Relaxed crystal structures

Zr3TiSn4O12 (Pm), relaxed in r2SCAN:
{"group": "Pm", "cell": {"a": 4.195, "b": 11.614, "c": 5.823, "beta": 90.48}, "sites": [["Sn", "1a", 0, 0, 0], ["Sn", "1b", 0.0093, 0.5, 0.0128], ["Sn", "2c", 0.9978, 0.26, 0.4943], ["Zr", "1a", 0.5697, 0, 0.4352], ["Zr", "2c", 0.5679, 0.2543, 0.9323], ["Ti", "1b", 0.5575, 0.5, 0.4333], ["O", "1a", 0.0955, 0, 0.3685], ["O", "1b", 0.1325, 0.5, 0.389], ["O", "2c", 0.0935, 0.2579, 0.8704], ["O", "2c", 0.6338, 0.1162, 0.1364], ["O", "2c", 0.6347, 0.3757, 0.6342], ["O", "2c", 0.6349, 0.14, 0.6378], ["O", "2c", 0.646, 0.3868, 0.1585]]}

Zr3TiGe4O12 (Pm), relaxed in r2SCAN:
{"group": "Pm", "cell": {"a": 4.149, "b": 11.452, "c": 5.825, "beta": 91.6}, "sites": [["Ge", "1a", 0, 0, 0], ["Ge", "1b", 0.0179, 0.5, 0.0215], ["Ge", "2c", 1.0012, 0.2585, 0.4977], ["Zr", "1a", 0.6054, 0, 0.403], ["Zr", "2c", 0.6044, 0.2554, 0.9015], ["Ti", "1b", 0.5975, 0.5, 0.4008], ["O", "1a", 0.1282, 0, 0.325], ["O", "1b", 0.1673, 0.5, 0.3465], ["O", "2c", 0.1271, 0.2575, 0.8263], ["O", "2c", 0.6784, 0.1133, 0.0984], ["O", "2c", 0.6802, 0.3724, 0.5964], ["O", "2c", 0.6788, 0.1434, 0.5996], ["O", "2c", 0.6934, 0.3898, 0.1226]]}

Pb4Hf3TiO12 (Pm), relaxed in r2SCAN:
{"group": "Pm", "cell": {"a": 4.174, "b": 11.535, "c": 5.795, "beta": 90.93}, "sites": [["Pb", "1a", 0, 0, 0], ["Pb", "1b", -0.0059, 0.5, -0.0043], ["Pb", "2c", 0.9906, 0.2604, 0.4876], ["Hf", "1a", 0.5514, 0, 0.4556], ["Hf", "2c", 0.5497, 0.2538, 0.9523], ["Ti", "1b", 0.5273, 0.5, 0.4551], ["O", "1a", 0.0699, 0, 0.4163], ["O", "1b", 0.0999, 0.5, 0.4321], ["O", "2c", 0.0692, 0.2587, 0.9232], ["O", "2c", 0.595, 0.1209, 0.1773], ["O", "2c", 0.5984, 0.3786, 0.6758], ["O", "2c", 0.596, 0.134, 0.68], ["O", "2c", 0.6038, 0.3827, 0.1966]]}

Hf3TiSn4O12 (Pm), relaxed in r2SCAN:
{"group": "Pm", "cell": {"a": 4.162, "b": 11.552, "c": 5.802, "beta": 90.59}, "sites": [["Sn", "1a", 0, 0, 0], ["Sn", "1b", 0.0056, 0.5, 0.0125], ["Sn", "2c", 0.9972, 0.2589, 0.4945], ["Hf", "1a", 0.5698, 0, 0.4342], ["Hf", "2c", 0.5684, 0.2537, 0.9322], ["Ti", "1b", 0.5544, 0.5, 0.4353], ["O", "1a", 0.0916, 0, 0.3732], ["O", "1b", 0.1255, 0.5, 0.3919], ["O", "2c", 0.0901, 0.2569, 0.875], ["O", "2c", 0.6281, 0.1165, 0.1405], ["O", "2c", 0.6295, 0.375, 0.6384], ["O", "2c", 0.6289, 0.1389, 0.6416], ["O", "2c", 0.6394, 0.3858, 0.1598]]}
